Relaxed point defects in Ba2InAlO5 (P63/mmc)

Each is one defect in a periodic cell, named by the atoms that it adds and removes. Nearby atoms may have rearranged, and its site needn't be the most stable one. Unless it was free, the lattice is the bulk crystal's, which may come from another functional.

One O vacancy (Al12Ba24In12O59), relaxed in HSE06:
107
Lattice="-8.7821 -5.0703 0 8.7821 -5.0703 0 0 0 19.7397" pbc="T T T"
O -1.464 -7.606 0
Ba -2.738 -5.07 0
O 0.177 -5.07 0
Ba 2.927 -5.07 0
O 5.677 -5.07 0
Ba 8.592 -5.07 0
O -1.464 -2.535 0
O 1.449 -7.762 0.183
O -4.377 -2.692 0.183
In -5.855 -6.439 1.075
In 0.024 -6.749 1.384
In 5.83 -6.749 1.384
Ba -3.033 -8.363 2.014
Ba 0.106 -3.292 2.014
Ba 2.927 -8.327 2.305
O -1.517 -5.718 2.43
O 7.371 -5.718 2.43
O 2.927 -3.323 2.366
O -7.336 -5.752 2.645
O -4.373 -5.752 2.645
O 1.501 -5.803 2.755
O 4.354 -5.803 2.755
O -0.036 -8.344 2.919
O -2.891 -3.273 2.919
Al -0.033 -10.075 3.247
Al -2.895 -5.004 3.247
Al 2.927 -4.878 3.22
Ba 2.927 -1.718 4.836
O -2.693 -5.409 4.929
O 2.927 -4.467 4.919
O -0.234 -0.338 4.929
Ba -0.155 -6.586 4.964
Ba 6.009 -6.586 4.964
Al -2.908 -5.065 6.624
Al 8.763 -5.065 6.624
Al 2.927 -4.966 6.603
O -0.022 -8.42 7.031
O -2.905 -3.35 7.031
O 1.488 -5.87 7.07
O 4.367 -5.87 7.07
O -7.336 -5.845 7.203
O -4.374 -5.845 7.203
O -1.516 -5.794 7.403
O 7.371 -5.794 7.403
O 2.927 -3.446 7.473
Ba -5.855 -3.385 7.718
Ba -2.949 -8.426 7.834
Ba 0.022 -3.356 7.834
In 0.025 -6.759 8.516
In 5.83 -6.759 8.516
In -5.855 -6.721 8.588
O 1.449 -7.682 9.775
O -4.376 -2.612 9.775
O -1.464 -7.606 9.87
O -5.855 -5.07 9.87
Ba -2.901 -5.07 9.87
O 0.143 -5.07 9.87
Ba 2.927 -5.07 9.87
O 5.712 -5.07 9.87
Ba 8.756 -5.07 9.87
O -1.464 -2.535 9.87
O -4.376 -7.529 9.964
O 1.449 -2.459 9.964
In -5.855 -3.42 11.152
In 0.025 -3.382 11.223
In 5.83 -3.382 11.223
Ba 0.022 -6.785 11.905
Ba -2.949 -1.714 11.905
Ba -5.855 -6.756 12.022
O 2.927 -6.695 12.266
O -1.516 -4.347 12.336
O 7.371 -4.347 12.336
O -7.336 -4.295 12.536
O -4.374 -4.295 12.536
O -2.905 -6.791 12.709
O 1.488 -4.271 12.67
O 4.367 -4.271 12.67
O -0.022 -1.72 12.709
Al 2.927 -5.174 13.137
Al -2.908 -5.076 13.116
Al 8.763 -5.076 13.116
O -0.234 -9.802 14.811
O 2.927 -5.674 14.82
O -2.693 -4.732 14.811
Ba -0.155 -3.555 14.776
Ba 6.009 -3.555 14.776
Ba 2.927 -8.423 14.904
Al 2.927 -5.263 16.52
Al -2.895 -5.137 16.493
Al -0.033 -0.066 16.493
O -2.891 -6.867 16.82
O -0.036 -1.797 16.82
O 1.501 -4.338 16.985
O 4.354 -4.338 16.985
O -7.336 -4.389 17.095
O -4.373 -4.389 17.095
O -1.517 -4.422 17.309
O 7.371 -4.422 17.309
O 2.927 -6.818 17.374
Ba 2.927 -1.814 17.435
Ba 0.106 -6.848 17.725
Ba -3.033 -1.778 17.725
In 0.024 -3.392 18.355
In 5.83 -3.392 18.355
In -5.855 -3.702 18.665
O -4.377 -7.449 19.556
O 1.449 -2.379 19.556

One interstitial Ni atom (Al12Ba24In12NiO60, atomic moments summing to 1.4 μB), loosely relaxed in r2SCAN:
109
Lattice="8.7896 5.0747 0 0 10.1493 0 0 0 19.7644" pbc="T T T"
O 6.051 5.148 0.027
O 0.18 5.159 0.034
O 4.36 7.618 0.009
O 1.392 7.846 0.032
O 7.304 12.674 0.004
O 3.075 10.226 0.077
In 5.883 3.43 1.29
In 8.785 8.51 1.275
In 2.948 8.534 1.375
Ba 2.965 1.834 2.047
Ba 5.842 6.819 2.076
Ba 8.776 11.845 2.136
O 8.576 6.661 2.408
O 5.707 11.755 2.5
O 4.345 4.313 2.552
O 2.779 6.718 2.561
O 7.299 9.382 2.58
O 1.483 4.189 2.784
O 4.486 9.156 2.825
O 7.377 14.223 2.814
O 1.529 9.531 2.97
Al 2.924 5.094 3.23
Al 8.689 5.127 3.231
Al 5.866 10.164 3.239
Ni 1.966 10.794 4.59
O 3.185 5.277 4.941
Ba 8.757 8.415 4.935
O 6.151 10.395 4.94
O 0.005 0.434 4.952
Ba 3.097 8.133 5.026
Ba 5.679 13.333 4.955
Al 2.96 5.006 6.649
Al 5.912 10.097 6.64
Al 8.781 15.178 6.656
O 7.289 14.331 7.024
O 1.442 4.223 7.057
O 1.372 9.113 7.132
O 4.454 9.219 7.097
O 7.276 9.15 7.226
O 4.304 4.061 7.258
O 3.006 6.595 7.4
O 5.905 11.673 7.409
O 0.056 1.492 7.49
Ba 0.019 6.736 7.76
Ba 5.909 6.741 7.8
Ba 2.966 11.808 7.751
In 0.046 3.366 8.583
In 2.962 8.432 8.565
In 5.899 13.51 8.576
O 5.845 5.085 9.844
O 2.885 10.157 9.819
O 8.762 10.164 9.834
O 1.597 2.695 9.893
Ba 2.984 5.084 9.887
O 1.558 7.548 9.946
O 4.508 7.743 9.89
Ba 5.907 10.148 9.879
Ba 0.039 10.157 9.904
O 7.456 12.827 9.866
O 7.418 7.558 9.98
O 4.507 12.615 9.982
In 0.019 6.759 11.2
In 5.883 6.762 11.222
In 2.954 11.836 11.207
Ba 0.018 3.382 12.018
Ba 2.946 8.443 12.009
Ba 5.881 13.522 12.018
O 1.312 0.81 12.317
O 4.248 5.88 12.329
O 7.171 10.96 12.316
O 1.388 5.773 12.625
O 4.313 10.834 12.63
O 2.928 3.36 12.718
O 7.251 5.771 12.657
O 5.853 8.433 12.713
O 8.786 13.505 12.683
Al 2.919 5.07 13.14
Al 5.853 10.142 13.135
Al 8.787 15.207 13.134
O 0.334 0.218 14.821
O 3.191 5.394 14.826
Ba 5.72 6.673 14.819
O 6.155 10.442 14.821
Ba 2.816 11.731 14.814
Ba 8.689 11.763 14.819
Al 0.001 0.012 16.508
Al 2.916 5.104 16.516
Al 5.849 10.17 16.51
O 2.764 3.396 16.913
O 5.69 8.465 16.927
O 7.328 5.929 17.009
O 4.385 10.993 17.039
O 8.653 13.543 16.977
O 1.477 5.954 17.076
O 4.323 5.778 17.318
O 1.388 10.863 17.321
O 7.246 10.868 17.315
Ba -0.001 3.437 17.605
Ba 5.874 3.421 17.61
Ba 2.928 8.496 17.666
In 2.934 1.748 18.417
In 5.858 6.817 18.42
In 0.008 6.826 18.459
O 4.373 2.735 19.639
O 7.279 7.815 19.64
Ba 0.004 0.095 19.721
O 1.444 2.569 19.728
Ba 2.954 5.164 19.758
Ba 5.886 10.215 19.759

One interstitial Ni atom (Al12Ba24In12NiO60, charge +1, atomic moments summing to 0.9 μB), loosely relaxed in r2SCAN:
109
Lattice="8.7896 5.0747 0 0 10.1493 0 0 0 19.7644" pbc="T T T"
O 5.984 5.189 0.033
O 3.027 10.269 0.038
O 0.047 5.207 0.086
O 4.379 7.716 0.087
O 7.317 12.794 0.056
In 5.816 3.483 1.289
In 2.859 8.557 1.3
In 8.663 8.559 1.293
Ba 2.892 1.956 1.979
Ba 5.779 6.798 2.082
Ba 8.715 11.934 2.133
O 4.17 4.348 2.42
O 6.891 9.305 2.455
O 1.219 9.457 2.45
O 8.514 6.817 2.581
O 5.667 11.864 2.554
O 2.779 6.824 2.661
O 1.315 4.345 2.848
O 7.176 4.297 2.956
O 3.988 9.623 3.14
Al 2.843 5.151 3.23
Al 8.635 5.199 3.211
Al 5.675 10.266 3.284
Ni 2.28 10.128 3.979
O 0.544 10.428 4.85
O 3.227 5.176 4.944
Ba 8.764 8.372 4.976
O 6.148 10.404 4.951
Ba 5.733 13.359 4.98
Ba 3.208 7.888 5.244
Al 0.169 10.045 6.57
Al 3.023 4.908 6.668
Al 5.974 10.071 6.654
O 7.426 14.298 6.866
O 1.515 4.114 7.036
O 4.531 9.171 7.121
O 4.385 3.983 7.248
O 1.51 9.06 7.162
O 7.355 9.126 7.193
O 0.127 1.465 7.357
O 5.968 11.637 7.43
O 3.063 6.485 7.452
Ba 0.078 6.696 7.766
Ba 6.014 6.685 7.804
Ba 3.03 11.736 7.766
In 0.117 3.314 8.564
In 3.04 8.376 8.618
In 5.969 13.46 8.574
O 1.666 2.618 9.846
O 0.043 5.042 9.828
O 5.924 5.04 9.817
O 2.97 10.116 9.839
O 7.541 12.797 9.827
Ba 3.044 5.028 9.921
O 7.491 7.49 9.936
O 4.59 7.691 9.886
Ba 0.122 10.116 9.878
Ba 5.97 10.102 9.893
O 1.626 7.5 9.959
O 4.566 12.573 9.977
In 0.074 6.725 11.203
In 5.947 6.721 11.218
In 3.011 11.802 11.218
Ba 0.076 3.35 12.003
Ba 3.001 8.413 12.034
Ba 5.938 13.495 12.017
O 1.345 0.791 12.302
O 4.292 5.854 12.325
O 7.202 10.952 12.303
O 1.423 5.757 12.642
O 2.956 3.349 12.69
O 7.285 5.758 12.655
O 0.027 8.418 12.652
O 5.903 8.42 12.665
O 4.348 10.82 12.668
Al 2.958 5.053 13.142
Al 0.032 10.113 13.124
Al 5.897 10.119 13.133
O 3.237 5.372 14.83
Ba 5.724 6.703 14.806
O 0.355 10.344 14.816
O 6.232 10.363 14.823
Ba 2.785 11.755 14.797
Ba 8.676 11.771 14.809
Al 2.877 5.122 16.511
Al 8.743 5.105 16.495
Al 5.815 10.183 16.502
O 2.747 3.416 16.925
O 1.39 5.919 17.026
O 7.252 5.923 16.961
O 5.658 8.488 16.965
O 4.319 10.994 16.96
O 8.62 13.565 16.981
O 1.305 0.767 17.343
O 4.227 5.847 17.373
O 7.155 10.927 17.364
Ba 5.834 3.459 17.595
Ba 2.892 8.522 17.624
Ba 8.743 8.533 17.595
In 2.891 1.777 18.391
In 5.814 6.845 18.42
In 8.742 11.921 18.442
O 4.361 2.717 19.619
O 7.284 7.758 19.628
O 1.407 2.663 19.75
Ba 2.874 5.202 19.722
Ba 8.768 5.192 19.705
O 1.426 7.751 19.697
Ba 5.843 10.255 19.736

One interstitial Ni atom (Al12Ba24In12NiO60, charge +2), loosely relaxed in r2SCAN:
109
Lattice="8.7896 5.0747 0 0 10.1493 0 0 0 19.7644" pbc="T T T"
O 1.298 2.644 -0.002
O 4.228 7.688 0.032
O 1.257 7.846 0.038
O 0.029 5.232 0.132
O 2.964 10.285 0.096
O 7.155 12.693 0.105
In 5.68 3.474 1.284
In 2.756 8.592 1.342
In 8.538 8.602 1.263
Ba 5.659 6.818 1.997
Ba 2.755 1.951 2.089
Ba 8.62 11.94 2.191
O 6.636 9.386 2.319
O 4.068 4.405 2.384
O 1.169 9.674 2.519
O 8.339 6.948 2.558
O 2.72 6.895 2.718
O 7.067 4.335 2.761
O 1.222 4.414 2.931
O 5.508 11.926 2.863
Al 8.437 5.313 3.063
Al 2.777 5.206 3.259
O 3.698 9.696 3.28
Al 5.485 10.236 3.352
Ni 1.863 9.906 4.239
O 0.112 0.313 4.742
O 3.316 5.185 4.947
Ba 5.736 3.426 4.961
Ba 8.695 8.415 4.984
O 5.984 9.765 4.972
Ba 3.743 7.905 5.207
O 1.965 9.635 6.17
Al 0.252 10.137 6.476
Al 3.086 4.986 6.678
Al 6.022 10.038 6.698
O 1.671 4.047 7.069
O 5.898 11.734 7.133
O 7.776 14.164 7.073
O 4.57 4.254 7.284
O 7.521 9.325 7.268
O 0.146 1.493 7.351
O 2.976 6.603 7.397
O 4.74 9.074 7.43
Ba 0.149 6.644 7.699
Ba 3.111 11.781 7.716
Ba 6.12 6.658 7.896
In 0.199 3.327 8.59
In 6.041 13.434 8.564
In 3.198 8.321 8.704
O 0.324 5.028 9.833
O 1.49 7.772 9.774
O 3.156 10.104 9.793
O 7.414 12.469 9.805
O 1.611 2.44 9.884
Ba 3.103 4.979 9.942
O 6.21 4.995 9.881
Ba 0.172 10.135 9.93
Ba 6.027 10.09 9.934
O 4.507 12.728 9.921
O 4.51 7.404 10.03
O 7.434 7.651 9.956
In 0.135 6.716 11.14
In 3.067 11.786 11.202
In 6.033 6.678 11.312
Ba 0.143 3.352 12.04
Ba 5.991 13.435 12.03
Ba 3.038 8.408 12.057
O 1.676 5.913 12.384
O 1.538 10.799 12.378
O 7.426 10.792 12.398
O 4.529 5.643 12.495
O 4.536 10.921 12.508
O 8.773 13.481 12.54
O 2.898 3.331 12.718
O 7.489 5.893 12.691
O 5.839 8.417 12.71
Al 3.004 5.044 13.133
Al 0.132 10.06 13.13
Al 5.972 10.124 13.137
O 2.937 5.469 14.818
Ba 5.685 6.686 14.828
O 0.462 10.042 14.833
O 6.108 10.483 14.829
Ba 2.864 11.693 14.807
Ba 8.779 11.815 14.819
Al 2.805 5.131 16.516
Al 8.736 5.06 16.489
Al 5.777 10.201 16.509
O 2.703 3.414 16.905
O 7.266 5.95 16.887
O 5.587 8.495 16.917
O 4.304 11.017 17.045
O 8.54 13.564 17.085
O 1.379 5.956 17.151
O 1.285 0.756 17.328
O 4.233 5.818 17.267
O 7.16 10.879 17.352
Ba 5.754 3.437 17.604
Ba 8.695 8.532 17.568
Ba 2.812 8.538 17.656
In 2.809 1.78 18.424
In 5.746 6.842 18.363
In 8.656 11.918 18.5
Ba 8.674 5.206 19.639
O 7.177 7.79 19.572
O 4.236 2.727 19.665
Ba 2.796 5.187 19.723
O 5.917 5.176 19.722
Ba 5.734 10.265 19.695
